Relaxed structures: amorphous SiO2/HfO2 with an oxide layer of 50% Ga and 50% Ho

Each slab has the added oxide between SiO2 below and HfO2 above. Learned potentials melted, quenched and relaxed it. DFT then relaxed only its middle, for up to 12 steps.

A slab (Ga4Hf24Ho4O108Si24), relaxed in r2SCAN:
164
Lattice="10.5 0 0 0 10.5 0 0 0 29" pbc="T T F"
O 8.34 2.939 5.172
O 9.342 5.638 5.411
O 2.795 9.296 5.602
O 0.24 7.899 5.735
O 4.373 0.968 5.76
O 0.444 3.66 5.77
Si 9.357 4.074 5.858
O 2.63 5.498 5.876
O 7.881 7.636 6.132
O 5.598 9.187 6.182
O 5.832 3.13 6.3
Si 9.432 7.019 6.279
Si 4.148 9.952 6.307
O 2.979 3.093 6.377
Si 1.805 4.212 6.502
O 5.072 6.774 6.47
Si 1.552 8.604 6.475
Si 4.413 2.364 6.608
Si 7.42 2.819 6.58
Si 6.339 7.835 6.746
Si 3.541 6.37 6.925
O 8.438 3.956 7.256
O 2.469 7.542 7.339
O 0.802 9.751 7.338
O 7.462 1.465 7.513
O 9.897 6.681 7.819
O 3.784 10.035 7.9
O 1.189 4.68 7.958
O 4.423 2.023 8.197
O 3.766 5.393 8.199
O 6.7 7.83 8.324
Si 0.62 0.262 8.578
O 9.77 1.144 8.564
O 1.883 1.278 8.578
Si 3.447 0.871 8.761
Si 0.252 5.694 8.819
Si 8.202 1.289 8.968
O 1.274 6.783 9.562
O 8.093 2.701 9.72
Si 3.635 5.92 9.726
O 7.779 10.466 9.704
O 4.602 7.168 9.84
Si 6.08 7.87 9.843
O 0.864 9.652 9.81
O 9.819 4.855 9.86
O 3.775 0.754 10.331
Si 0.674 8.136 10.358
O 9.601 7.901 10.479
O 5.757 9.3 10.517
Si 8.923 3.715 10.722
O 7.147 7.118 10.806
O 3.224 5.194 11.014
Si 6.95 10.272 11.097
O 1.905 2.103 11.539
O 9.927 2.747 11.541
Si 8.407 7.824 11.585
O 7.773 4.252 11.704
O 1.525 7.913 11.729
Si 3.136 1.117 11.777
O 6.595 1.146 11.75
O 7.902 9.318 12.018
O 2.617 10.234 12.421
Si 0.716 2.656 12.539
Ho 6.283 3.045 12.621
O 4.227 1.787 12.783
O 9.017 7.157 12.88
Si 1.95 8.902 12.95
O 1.109 4.14 12.997
Ho 2.53 5.544 13.192
O 4.633 4.396 13.648
O 3.212 8.011 13.603
O 0.548 1.634 13.763
O 0.683 9.117 13.903
Ga 4.683 1.381 14.538
O 6.519 1.867 14.568
Hf 9.735 7.441 14.696
O 0.935 6.494 14.791
O 4.11 10.235 14.878
Si 3.945 8.653 14.956
Si 4.319 4.27 15.24
Ho 0.323 0.29 15.378
O 2.965 5.171 15.414
O 5.339 7.976 15.405
O 8.164 6.503 15.459
O 4.165 2.699 15.713
Ga 6.475 6.606 15.979
Ga 7.395 1.422 16.106
O 5.414 5.075 16.138
O 2.852 8.374 16.126
O 9.733 8.925 16.071
O 9.177 1.555 16.169
Ga 2.111 6.628 16.285
O 6.252 0.711 17.323
O 0.776 0.23 17.619
O 0.832 6.74 17.656
O 6.1 6.883 17.808
O 3.411 6.706 17.915
Ho 4.572 8.678 17.931
O 3.593 0.159 18.003
O 5.983 3.501 18.044
O 0.669 3.554 17.957
O 8.678 3.601 18.026
O 3.473 3.572 18.112
O 8.841 7.026 18.129
Hf 9.887 8.824 18.133
O 8.769 0.004 18.192
Hf 9.933 1.854 18.244
Hf 4.71 1.887 18.286
Hf 4.819 5.182 18.365
Hf 9.98 5.226 18.384
Hf 2.112 0.05 19.385
O 0.956 8.763 19.401
O 6.217 8.901 19.366
Hf 7.318 0.057 19.548
Hf 2.042 3.506 19.524
Hf 7.327 3.53 19.545
Hf 2.114 6.985 19.512
Hf 7.357 7.1 19.506
O 0.92 1.72 19.693
O 6.115 1.695 19.775
O 0.899 5.303 19.814
O 6.204 5.333 19.814
O 8.697 1.848 19.941
O 3.417 8.684 19.868
O 3.427 1.792 19.965
O 3.461 5.293 20.005
O 8.705 5.263 19.985
O 8.695 8.756 19.988
O 2.293 0.028 21.635
O 7.543 0.027 21.625
O 2.293 3.526 21.634
O 7.544 3.526 21.624
O 2.294 7.025 21.635
O 7.545 7.026 21.624
O 4.818 0.022 21.83
O 10.07 0.022 21.826
O 4.819 3.522 21.83
O 10.071 3.523 21.825
O 4.819 7.021 21.828
O 10.072 7.024 21.823
Hf 3.705 1.772 22.122
Hf 8.958 1.772 22.11
Hf 3.705 5.271 22.121
Hf 8.957 5.273 22.109
Hf 3.707 8.772 22.12
Hf 8.958 8.772 22.109
Hf 1.041 0.021 23.217
Hf 6.295 0.021 23.212
Hf 1.04 3.522 23.217
Hf 6.295 3.521 23.211
Hf 1.04 7.021 23.217
Hf 6.294 7.021 23.21
O 2.335 1.775 23.594
O 5.148 1.771 23.642
O 7.588 1.774 23.582
O 10.394 1.772 23.637
O 2.335 5.272 23.593
O 5.147 5.272 23.642
O 7.587 5.274 23.58
O 10.393 5.273 23.639
O 2.335 8.774 23.591
O 5.147 8.771 23.642
O 7.587 8.773 23.579
O 10.393 8.771 23.639

A slab (Ga4Hf24Ho4O108Si24), relaxed in r2SCAN:
164
Lattice="10.5 0 0 0 10.5 0 0 0 29" pbc="T T F"
O 6.88 1.986 5.388
O 9.453 3.037 5.377
O 0.9 5.006 5.481
O 8.8 5.603 5.602
O 7.811 8.13 5.623
O 8.746 0.333 5.761
O 3.539 5.602 5.779
O 6.226 5.941 5.881
O 4.389 0.881 6.04
Si 8.409 1.913 5.963
Si 9.922 4.499 5.997
O 1.839 7.519 5.991
O 4.967 3.49 6.086
Si 2.026 5.938 6.245
Si 7.684 6.596 6.224
Si 5.539 1.998 6.31
O 10.185 8.838 6.31
O 2.057 10.131 6.292
Si 4.941 5.082 6.397
Si 8.664 9.329 6.371
Si 1.22 8.806 6.734
Si 3.386 0.126 7.081
O 8.416 2.32 7.534
O 10.035 4.465 7.626
O 1.813 5.718 7.845
O 7.998 6.759 7.838
O 3.985 9.291 7.767
O 5.978 1.661 7.856
O 8.048 9.364 7.891
O 4.933 5.23 8.001
O 3.024 1.074 8.325
O 1.68 3.224 8.423
O 1.264 8.725 8.356
Si 0.859 4.606 8.54
O 5.887 7.891 8.55
Si 7.259 2.281 8.65
Si 7.469 8.053 8.69
O 6.817 3.744 9.129
Si 4.512 8.521 9.068
Si 2.857 2.439 9.225
Si 5.392 4.495 9.354
O 4.178 3.368 9.588
O 3.571 7.367 9.627
O 7.625 1.344 9.896
Si 1.006 8.833 9.919
O 0.388 4.826 10.08
O 7.7 7.75 10.257
O 10.005 9.279 10.282
O 4.894 9.549 10.301
O 2.053 9.994 10.368
O 5.873 5.619 10.453
O 2.256 2.065 10.745
O 1.371 7.561 10.864
O 9.216 2.998 11.067
O 8.504 5.466 11.124
Si 7.199 6.394 11.055
Si 2.934 7.117 11.105
Si 9.783 4.506 11.264
Si 7.974 1.986 11.352
Si 2.12 0.619 11.502
O 3.069 5.641 11.609
Si 4.5 9.522 11.867
Ga 9.767 9.869 11.924
O 6.681 2.515 12.1
O 3.665 8.174 12.146
O 3.57 0.359 12.248
O 8.658 0.795 12.25
O 0.829 0.416 12.479
O 6.85 6.947 12.522
O 10.488 4.586 12.708
O 5.75 9.865 12.841
Ho 2.164 4.332 12.934
Ho 5.35 1.667 13.548
O 9.082 9.12 13.498
O 3.68 3.053 13.748
Ga 7.286 9.621 13.81
Ho 9.894 1.214 14.223
Ga 7.369 6.466 14.154
O 1.047 2.716 14.4
O 7.371 0.742 14.616
O 1.785 5.55 14.791
O 9.032 6.293 14.829
O 5.894 5.794 14.979
O 0.902 8.024 14.997
O 6.119 2.92 15.126
O 3.555 7.513 15.147
O 7.061 8.239 15.075
Ga 2.686 2.314 15.208
O 8.969 2.799 15.322
Ho 10.328 4.463 15.267
O 3.918 0.863 15.395
Si 2.057 6.995 15.478
Hf 9.55 8.272 15.504
O 9.922 10.344 15.959
Hf 5.196 4.301 16.129
Hf 5.264 7.674 16.051
Hf 7.479 1.903 16.344
O 3.323 3.659 16.446
O 1.789 1.473 16.823
O 1.883 6.934 17.119
Hf 3.522 0.222 17.216
O 4.736 9.156 17.178
O 7.008 0.18 17.261
O 0.436 3.837 17.328
O 9.346 7.565 17.315
O 5.225 6.173 17.381
O 6.338 3.303 17.508
Hf 0.098 0.56 17.826
O 1.887 9.553 17.832
O 9.043 1.955 18.007
Hf 2.187 3.194 18.241
Si 1.97 7.984 18.384
O 3.888 1.735 18.501
O 9.422 9.794 18.819
O 3.756 4.345 19
Hf 7.527 10.155 19.034
Hf 9.911 3.592 19.12
O 8.983 5.311 19.07
O 3.354 7.639 19.135
Hf 5.387 2.934 19.245
O 0.976 1.76 19.281
Hf 4.6 6.085 19.288
Hf 9.236 7.252 19.25
O 0.759 7.844 19.451
O 7.289 8.203 19.539
O 1.177 4.435 19.639
O 6.552 1.345 19.712
O 6.162 4.796 19.736
O 5.054 3.024 21.301
O 10.304 3.019 21.292
O 5.054 6.524 21.299
O 10.302 6.522 21.292
O 5.056 10.026 21.3
O 10.305 10.024 21.296
O 2.335 3.025 21.488
O 7.583 3.026 21.494
O 2.334 6.523 21.492
O 7.584 6.527 21.5
O 2.335 10.023 21.491
O 7.585 10.028 21.494
Hf 1.22 1.273 21.773
Hf 6.469 1.277 21.783
Hf 1.222 4.772 21.774
Hf 6.472 4.776 21.784
Hf 1.222 8.273 21.776
Hf 6.473 8.278 21.782
Hf 3.805 3.023 22.883
Hf 9.059 3.023 22.881
Hf 3.808 6.523 22.884
Hf 9.062 6.524 22.884
Hf 3.807 10.023 22.883
Hf 9.059 10.026 22.883
O 10.357 4.772 23.249
O 2.662 1.276 23.299
O 5.105 1.274 23.26
O 7.914 1.277 23.308
O 10.357 1.274 23.253
O 2.663 4.773 23.305
O 5.106 4.775 23.259
O 7.916 4.775 23.31
O 2.663 8.274 23.306
O 5.106 8.273 23.256
O 7.916 8.28 23.31
O 10.358 8.269 23.252

A slab (Ga4Hf24Ho4O108Si24), relaxed in r2SCAN:
164
Lattice="10.5 0 0 0 10.5 0 0 0 29" pbc="T T F"
O 8.882 0.385 5.037
O 0.942 1.291 5.13
O 6.196 0.616 5.349
O 3.593 0.827 5.264
O 0.524 9.231 5.259
O 0.556 6.672 5.491
Si 10.387 0.167 5.617
O 7.774 2.646 5.83
O 2.601 3.229 5.772
Si 7.65 1.052 5.882
Si 2.325 1.642 5.873
O 9.667 4.363 5.988
O 2.803 8.039 5.996
Si 1.197 8.036 6.112
Si 4.857 0.524 6.247
O 5.389 7.23 6.179
O 7.023 5.058 6.252
Si 8.195 3.984 6.609
O 4.294 5.002 6.583
Si 0.125 5.529 6.557
Si 5.708 5.776 6.84
Si 4.173 8.086 6.856
O 4.696 9.592 6.949
Si 2.924 4.26 6.987
O 10.269 0.291 7.227
O 1.544 5.079 7.217
O 7.701 0.554 7.434
O 2.305 1.253 7.476
O 4.858 1.587 7.505
O 9.619 6.216 7.651
O 0.794 8.129 7.709
O 8.791 8.791 8.131
Si 8.999 10.402 8.137
O 8.339 3.732 8.205
Si 3.509 1.893 8.383
O 3.242 3.494 8.392
O 5.988 5.991 8.428
O 3.883 7.493 8.35
Si 9.894 7.629 8.387
Si 4.787 6.611 9.358
O 9.659 0.269 9.583
O 3.243 1.209 9.842
Si 8.533 4.034 9.802
O 10.285 7.599 9.946
O 3.871 5.46 10.043
O 9.704 2.944 10.216
O 9.158 5.427 10.285
O 7.714 1.443 10.543
Si 9.314 1.435 10.609
O 5.198 7.626 10.55
O 7.174 3.981 10.692
O 1.224 5.443 10.714
O 5.383 0.592 10.907
Si 10.345 6.307 10.922
Si 3.827 0.552 11.211
Si 2.749 5.49 11.214
Si 6.801 0.685 11.622
O 3.513 9.466 11.565
Si 4.228 7.975 11.819
O 2.94 6.96 11.923
O 7.474 9.822 12.026
O 9.909 1.202 12.124
O 3.046 4.236 12.205
Ga 7.124 3.622 12.438
O 10.192 6.832 12.42
O 3.377 1.57 12.461
O 6.649 1.83 12.819
Si 2.721 2.955 13.136
O 5.178 7.509 13.084
Si 10.096 2.292 13.307
O 1.106 2.834 13.278
O 8.925 3.504 13.284
O 6.075 4.442 13.664
Ho 0.485 8.338 13.653
O 5.151 10.048 13.67
Ho 7.068 8.763 13.77
O 2.592 8.758 14.308
O 9.308 9.46 14.335
Ho 5.261 1.698 14.557
O 3.439 3.041 14.596
Hf 5.459 6.053 14.648
Si 4.062 9.387 14.69
O 9.744 1.765 14.834
O 7.428 6.786 14.827
O 3.5 5.688 15.134
Ga 8.602 3.427 15.209
O 0.338 7.186 15.431
Ga 8.709 0.249 15.469
O 3.761 0.291 15.487
O 7.25 2.287 15.603
O 4.717 8.207 15.638
O 7.01 9.894 15.614
Ga 9.076 6.604 15.823
O 9.167 4.767 16.227
Ho 2.517 7.368 16.191
O 5.466 5.072 16.498
Hf 3.606 4.139 16.626
O 4.929 2.377 16.786
O 8.465 7.731 17.195
O 8.446 0.622 17.272
Hf 3.709 0.717 17.443
O 2.361 5.551 17.457
Hf 6.778 8.971 17.488
O 2.541 9.441 17.464
Hf 6.802 1.945 17.614
O 2.481 2.429 17.567
O 5.649 0.182 17.916
O 7.356 3.86 18.107
O 5.819 7.393 18.07
Hf 5.997 5.462 18.419
O 10.285 5.913 18.436
O 10.364 9.332 18.452
O 10.128 2.405 18.569
O 4.298 4.338 18.845
Hf 9.299 4.248 18.897
Hf 9.384 0.525 19.113
Hf 9.379 7.649 19.065
O 3.238 7.54 19.339
Hf 1.834 9.298 19.334
O 7.831 9.255 19.308
O 3.279 0.6 19.409
Hf 1.63 2.31 19.397
Hf 1.803 5.948 19.361
O 7.85 5.918 19.443
O 7.64 1.754 19.48
O 0.987 4.148 19.804
O 0.81 0.567 19.912
O 0.799 7.601 19.929
O 5.438 5.829 20.514
O 5.344 2.305 20.631
O 5.365 9.316 20.612
O 8.834 3.991 20.943
O 8.855 0.429 21.101
O 2.868 2.478 21.113
Hf 4.428 4.048 21.125
O 2.944 5.706 21.145
Hf 4.345 7.605 21.073
O 8.819 7.606 21.074
Hf 4.43 0.541 21.162
O 2.914 9.308 21.194
Hf 7.325 2.305 21.432
Hf 7.324 5.809 21.431
Hf 7.325 9.306 21.435
O 6.436 4.056 22.05
O 6.435 0.556 22.057
O 0.41 2.296 22.088
O 0.409 5.802 22.091
O 6.434 7.556 22.058
O 0.409 9.3 22.1
Hf 9.847 0.554 22.804
Hf 9.848 4.055 22.791
Hf 9.847 7.554 22.8
O 3.487 0.552 22.977
Hf 2.161 2.301 23.024
O 3.489 4.056 22.976
Hf 2.162 5.803 23.026
O 3.491 7.554 22.988
Hf 2.162 9.3 23.03
O 8.631 5.798 23.147
O 8.633 2.304 23.151
O 8.63 9.3 23.157
O 1.121 0.554 23.873
O 1.122 4.049 23.864
O 1.12 7.549 23.872

A slab (Ga4Hf24Ho4O108Si24), relaxed in r2SCAN:
164
Lattice="10.5 0 0 0 10.5 0 0 0 29" pbc="T T F"
O 8.595 2.858 5.287
O 0.786 3.398 5.463
O 10.207 0.818 5.551
O 5.875 2.416 5.608
O 2.65 5.409 5.625
O 3.262 2.797 5.761
O 3.583 8.041 5.835
O 1.741 9.798 5.827
Si 10.053 2.413 5.889
O 4.184 0.282 6.047
Si 7.246 3.088 6.188
Si 2.167 3.931 6.166
O 9.866 8.601 6.245
Si 4.482 1.883 6.292
O 5.073 6.066 6.399
Si 3.532 6.531 6.439
O 7.477 7.368 6.436
Si 3.209 9.513 6.422
Si 0.245 10.005 6.361
O 7.181 4.684 6.47
Si 6.567 6.095 6.973
Si 8.673 8.107 7.269
O 10.048 2.59 7.499
O 7.49 2.323 7.597
O 2.063 4.099 7.8
O 4.572 2.184 7.881
O 2.935 6.519 7.959
O 3.147 9.309 8.025
O 0.291 10.341 7.951
O 8.343 9.506 8.064
Si 8.811 2.454 8.519
O 8.938 7.068 8.538
O 6.499 6.269 8.594
Si 2.335 5.307 8.871
Si 9.527 10.202 8.961
O 9.045 1.159 9.441
Si 4.931 1.667 9.405
O 8.996 3.724 9.472
Si 7.673 6.778 9.576
Si 3.328 9.525 9.623
O 1.154 6.099 9.662
O 3.785 0.585 9.814
O 6.309 0.896 9.893
O 3.197 4.6 9.995
O 4.367 8.377 10.196
O 9.884 9.306 10.213
O 5.078 2.966 10.396
O 6.993 7.982 10.431
O 1.979 9.335 10.461
O 8.047 5.667 10.669
Si 9.036 4.414 10.913
Si 5.623 8.325 11.238
Si 0.919 6.232 11.27
Si 0.592 9.225 11.297
Si 6.483 0.555 11.503
Si 3.474 4.969 11.528
O 4.902 5.72 11.529
O 10.38 5.033 11.552
O 0.458 7.668 11.795
O 5.579 9.792 11.865
O 7.963 0.316 11.973
Si 5.157 3.028 12.033
O 8.69 3.305 12.054
O 2.271 5.858 12.101
O 3.671 3.608 12.425
O 0.42 10.347 12.409
O 5.718 1.619 12.494
O 5.691 7.584 12.726
O 6.151 4.078 12.807
Si 5.811 5.852 12.924
Ho 9.411 1.185 13.081
O 7.485 5.917 13.178
Ga 7.971 4.101 13.586
O 5.005 5.834 14.322
Ga 8.391 6.784 14.536
O 8.174 2.635 14.633
O 9.352 5.185 14.677
O 9.568 8.103 14.656
Ho 5.3 8.195 14.96
O 9.312 0.412 15.157
O 4.462 2.522 15.431
O 3.146 7.46 15.373
O 3.803 9.898 15.489
O 7.008 7.045 15.677
Ho 4.135 4.526 15.766
Ga 4.925 0.875 15.89
O 6.342 10.136 15.853
Si 2.706 8.842 16.016
O 1.281 9.624 16.058
Hf 9.73 9.254 16.155
O 0.208 2.957 16.281
Ga 9.803 4.596 16.29
Hf 8.871 1.962 16.391
O 2.478 4.853 17.229
O 8.418 3.981 17.36
O 5.278 4.963 17.54
O 8.258 8.651 17.504
O 10.175 0.718 17.722
O 5.44 8.265 17.732
O 2.738 8.465 17.693
O 5.015 0.863 17.77
O 7.717 1.236 17.831
Ho 6.772 6.521 17.764
O 0.216 8.205 17.831
O 2.352 1.379 17.907
O 0.116 5.148 17.853
Hf 1.488 3.194 17.971
Hf 6.641 10.011 18.002
Hf 1.56 6.59 18.208
Hf 1.45 10.129 18.284
O 8.367 6.405 19.243
Hf 4.036 1.417 19.383
O 2.993 3.283 19.352
Hf 9.168 4.483 19.386
Hf 4.441 4.739 19.363
O 3.115 6.482 19.391
Hf 9.342 8.195 19.387
Hf 4.229 8.314 19.376
Hf 9.077 1.125 19.48
O 0.256 3.032 19.571
O 2.982 10.043 19.627
O 8.117 9.882 19.658
O 5.593 6.519 19.811
O 5.532 9.936 19.812
O 8.212 2.902 19.865
O 5.407 2.986 19.853
O 0.434 6.674 19.864
O 0.219 9.976 19.869
O 4.41 1.248 21.487
O 9.66 1.254 21.481
O 4.406 4.752 21.484
O 9.655 4.754 21.482
O 9.658 8.245 21.484
O 4.409 8.252 21.487
O 1.686 1.247 21.683
O 6.938 1.248 21.673
O 1.684 4.748 21.687
O 6.933 4.748 21.674
O 1.686 8.242 21.685
O 6.935 8.249 21.675
Hf 0.571 2.997 21.968
Hf 5.82 2.997 21.965
Hf 0.569 6.495 21.974
Hf 5.819 6.498 21.964
Hf 0.573 9.995 21.968
Hf 5.819 9.999 21.968
Hf 3.157 1.246 23.072
Hf 8.407 1.248 23.064
Hf 3.158 4.746 23.073
Hf 8.404 4.747 23.066
Hf 3.157 8.244 23.074
Hf 8.404 8.247 23.066
O 4.45 2.997 23.438
O 9.698 3 23.437
O 4.453 6.498 23.441
O 9.699 6.497 23.446
O 4.45 10 23.444
O 9.699 10.001 23.434
O 2.008 2.996 23.499
O 7.257 2.998 23.491
O 2.01 6.495 23.505
O 7.257 6.498 23.49
O 2.008 9.994 23.497
O 7.258 9.998 23.492

A slab (Ga4Hf24Ho4O108Si24), relaxed in r2SCAN:
164
Lattice="10.5 0 0 0 10.5 0 0 0 29" pbc="T T F"
O 2.804 2.815 5.331
O 8.186 3.61 5.312
O 4.209 0.537 5.542
O 5.684 2.677 5.479
O 9.304 6.249 5.569
O 7.726 0.898 5.696
O 0.268 4.088 5.652
O 0.856 7.983 5.754
Si 4.201 2.12 5.904
Si 7.235 2.443 5.987
Si 9.264 4.665 5.986
O 8.827 8.846 5.995
O 6.186 9.282 5.975
O 3.549 8.567 6.062
Si 1.425 3.113 6.223
Si 9.853 7.605 6.305
Si 4.667 9.713 6.363
Si 7.643 9.903 6.388
O 0.707 1.694 6.617
Si 2.077 8.446 6.737
O 1.689 9.894 7.342
O 4.124 2.274 7.51
O 8.797 4.752 7.54
O 7.365 2.613 7.609
O 1.978 3.761 7.608
Si 0.971 0.713 7.899
O 10.065 7.369 7.931
O 2.145 7.383 7.97
O 4.688 10.034 7.951
O 7.71 10.076 7.998
Si 2.926 2.761 8.477
Si 7.881 3.848 8.527
O 10.11 0.345 8.662
O 1.993 1.491 8.907
Si 0.854 7.152 8.935
O 6.617 4.571 9.265
Si 8.712 10.358 9.264
O 0.84 5.614 9.57
Si 4.971 10.174 9.553
O 8.869 3.517 9.695
O 3.407 3.453 9.795
O 6.773 7.036 9.934
O 5.018 1.223 10.034
O 8.754 8.942 10.044
O 0.83 8.142 10.191
O 6.352 9.585 10.182
O 8.543 1.068 10.361
O 3.867 9.309 10.389
Si 6.279 5.598 10.504
Si 7.334 8.388 10.633
Si 9.206 2.478 10.837
O 4.639 5.546 10.772
O 0.308 3.065 10.942
Si 0.677 4.789 10.978
Si 3.685 4.303 11.117
O 0.725 0.004 11.422
Si 0.871 8.923 11.609
O 2.188 4.662 11.654
Ga 5.105 1.559 11.83
Ho 1.847 1.698 11.901
O 10.116 5.437 11.928
O 6.896 5.317 11.95
Si 3.708 9.362 12.03
O 8.527 2.774 12.24
O 4.309 3.245 12.193
O 7.552 8.148 12.202
O 3.646 0.498 12.322
O 2.31 8.617 12.318
O 10.313 8.296 12.713
O 6.54 1.045 12.878
Ho 8.522 6.23 13.033
O 4.85 8.774 12.966
Si 7.541 2.238 13.413
O 1.278 1.737 13.841
O 6.672 3.48 13.987
Ho 6.635 9.04 14.009
Si 10.34 8.504 14.348
Ho 5.294 5.123 14.351
O 6.532 6.882 14.59
O 8.462 1.87 14.679
O 8.849 7.943 14.767
O 0.051 10.041 14.763
O 2.664 10.256 14.924
Si 1.28 0.621 14.976
O 8.65 5.108 15.047
O 1.012 7.596 14.987
O 3.412 5.514 15.33
Hf 7.763 3.294 15.936
O 5.749 9.392 16.037
Ga 3.922 9.65 15.977
O 6.196 2.071 16.205
Hf 7.815 6.509 16.173
Hf 2.318 6.817 16.203
O 6.294 4.84 16.337
O 1.111 1.306 16.428
O 3.684 8.03 16.899
O 8.988 2.746 17.523
O 3.971 0.09 17.645
O 8.889 7.677 17.572
O 8.582 5.171 17.729
O 0.954 6.614 17.695
Hf 5.272 1.714 17.815
O 4.038 3.401 17.765
O 6.294 6.906 17.869
Hf 0.113 1.65 18.036
O 9.617 10.355 17.984
Ga 10.461 5.207 18.203
Ga 10.426 8.557 18.19
Hf 5.52 8.849 18.186
O 1.01 3.73 18.407
Hf 5.493 4.935 18.356
O 6.544 0.223 18.469
O 1.536 9.25 18.534
O 6.481 3.125 18.688
O 1.629 1.515 19.385
Hf 2.834 3.299 19.385
Hf 8.259 3.616 19.375
Hf 8.012 6.903 19.381
Hf 2.85 10.346 19.401
Hf 8.233 10.281 19.439
O 6.985 8.611 19.605
O 4.285 8.897 19.746
O 4.149 1.686 19.808
O 9.17 1.715 19.845
O 4.052 4.993 19.752
O 6.907 5.241 19.787
O 9.58 5.26 19.891
O 9.496 8.557 19.881
O 2.997 3.418 21.51
O 8.248 3.426 21.513
O 3.002 6.924 21.509
O 8.251 6.922 21.514
O 3.001 10.429 21.513
O 8.252 10.423 21.514
O 0.276 3.424 21.709
O 5.526 3.421 21.707
O 0.278 6.922 21.703
O 5.528 6.924 21.71
O 0.278 10.422 21.711
O 5.53 10.423 21.704
Hf 4.411 1.671 21.997
Hf 9.664 1.672 21.997
Hf 4.415 5.172 21.993
Hf 9.662 5.173 21.997
Hf 4.416 8.674 21.995
Hf 9.664 8.672 21.997
Hf 1.749 3.421 23.096
Hf 6.997 3.421 23.097
Hf 1.75 6.921 23.092
Hf 7.001 6.922 23.1
Hf 1.75 10.422 23.098
Hf 6.999 10.422 23.097
O 0.601 1.673 23.524
O 3.043 1.674 23.473
O 5.85 1.672 23.523
O 8.291 1.675 23.468
O 0.603 5.175 23.522
O 3.044 5.171 23.463
O 5.852 5.172 23.521
O 8.293 5.174 23.472
O 0.603 8.67 23.523
O 3.044 8.674 23.464
O 5.853 8.676 23.525
O 8.294 8.672 23.47

A slab (Ga4Hf24Ho4O108Si24), relaxed in r2SCAN:
164
Lattice="10.5 0 0 0 10.5 0 0 0 29" pbc="T T F"
O 7.322 1.73 5.318
O 6.641 9.567 5.398
O 9.236 10.458 5.427
O 0.609 8.67 5.543
O 7.77 4.581 5.636
O 7.495 7.1 5.584
O 1.306 0.767 5.787
O 10.034 6.24 5.85
Si 7.697 0.242 5.871
O 2.22 6.694 6.044
O 4.83 7.526 5.986
Si 6.352 8.117 6.13
Si 0.179 10.134 6.081
Si 7.357 3.101 6.225
Si 8.454 5.959 6.226
O 3.028 2.708 6.257
O 4.219 4.967 6.346
Si 0.727 7.261 6.344
Si 3.73 6.478 6.61
O 5.844 3.1 6.842
Si 1.938 1.7 6.959
Si 4.263 3.494 7.013
O 8.655 2.882 7.153
O 7.672 0.173 7.505
O 6.643 8.289 7.713
O 0.143 10.117 7.712
O 0.671 2.4 7.76
O 8.443 6.073 7.859
O 0.541 7.594 7.944
O 2.887 0.908 8.045
O 3.634 6.554 8.208
Si 9.725 2.888 8.341
Si 7.491 9.409 8.514
O 3.903 3.24 8.605
Si 0.024 8.908 8.792
O 10.012 4.357 8.975
O 8.937 8.897 9.158
Si 3.368 1.873 9.306
Si 9.021 5.574 9.285
Si 2.735 7.471 9.438
O 9.101 1.954 9.53
O 1.491 8.74 9.662
O 6.516 9.755 9.739
O 4.646 1.173 9.987
O 7.648 5.111 9.968
O 3.982 8.192 10.219
O 2.094 6.239 10.251
O 2.184 2.197 10.387
O 9.934 6.402 10.37
Si 5.833 0.359 10.67
Si 8.572 1.831 11.075
O 7.029 1.272 11.197
Si 0.801 5.952 11.187
O 5.87 3.87 11.32
Si 7.369 4.456 11.406
O 0.832 4.353 11.527
Si 1.915 3.136 11.726
O 8.47 3.32 11.714
Si 4.442 8.482 11.741
O 9.528 0.857 11.87
O 5.04 10.052 11.906
O 3.308 3.886 11.955
O 5.723 7.628 12.203
Si 4.792 3.899 12.531
O 7.472 5.634 12.51
O 0.904 6.897 12.52
O 3.193 8.295 12.709
O 1.529 2.173 13
O 0.951 9.586 12.985
Ga 0.304 0.761 13.116
Si 6.184 6.401 13.148
O 4.96 5.361 13.223
Si 1.653 8.191 13.234
O 5.029 2.651 13.513
Ho 5.149 0.419 14.175
O 6.726 6.871 14.601
O 7.107 10.319 14.63
O 1.693 7.81 14.829
O 10.225 1.038 14.875
O 1.438 4.539 14.959
O 6.939 3.843 15.092
O 4.699 9.064 15.133
Ga 8.805 10.441 15.291
Ga 5.227 3.345 15.406
Ga 7.595 5.434 15.497
Ho 1.607 2.617 15.612
O 4.144 1.721 15.679
O 4.165 4.761 15.736
Hf 0.813 6.169 15.666
O 9.038 8.62 15.742
O 9.427 5.335 15.777
Ho 6.597 8.58 16.049
Ho 3.386 8.48 16.765
O 8.154 0.133 17.122
O 2.303 6.392 17.093
O 7.53 6.335 17.199
O 2.641 0.011 17.282
O 0.209 3.062 17.404
O 2.761 3.175 17.46
O 4.965 6.988 17.494
O 5.338 10.217 17.491
O 5.354 3.213 17.559
Hf 3.945 5.044 17.629
O 10.396 6.851 17.586
O 8.155 3.29 17.675
Hf 9.438 8.714 17.72
O 0.065 10.373 17.685
Hf 4.046 1.431 17.779
Hf 9.111 5.045 17.922
Hf 9.269 1.598 18.022
O 7.633 8.53 18.53
O 2.466 8.437 18.889
Hf 6.368 6.785 19.002
Hf 1.468 3.243 19.087
Hf 6.656 3.289 19.098
Hf 1.382 6.752 19.085
Hf 1.53 10.262 19.074
Hf 6.517 10.25 19.09
O 2.517 5.042 19.246
O 2.6 1.502 19.344
O 7.783 1.452 19.366
O 5.223 5.044 19.41
O 7.734 5.128 19.383
O 5.271 1.491 19.505
O 10.487 4.966 19.458
O 0.045 1.593 19.589
O 10.489 8.517 19.552
O 5.418 8.547 19.652
O 1.172 3.271 21.206
O 6.42 3.276 21.199
O 1.174 6.776 21.205
O 6.422 6.772 21.197
O 1.173 10.273 21.209
O 6.423 10.273 21.199
O 3.891 3.273 21.391
O 9.146 3.275 21.399
O 3.896 6.774 21.399
O 9.144 6.777 21.394
O 3.895 10.276 21.392
O 9.148 10.274 21.399
Hf 5.011 1.526 21.678
Hf 10.263 1.525 21.691
Hf 5.009 5.023 21.681
Hf 10.259 5.027 21.684
Hf 5.011 8.526 21.679
Hf 10.263 8.524 21.69
Hf 2.425 3.272 22.789
Hf 7.672 3.273 22.785
Hf 2.425 6.773 22.79
Hf 7.672 6.773 22.784
Hf 2.43 10.273 22.79
Hf 7.675 10.272 22.785
O 1.131 1.525 23.167
O 3.575 1.524 23.208
O 6.379 1.526 23.152
O 8.82 1.524 23.212
O 1.127 5.028 23.157
O 3.57 5.02 23.209
O 6.375 5.024 23.156
O 8.817 5.026 23.208
O 1.133 8.523 23.165
O 3.575 8.527 23.208
O 6.379 8.525 23.153
O 8.821 8.522 23.212
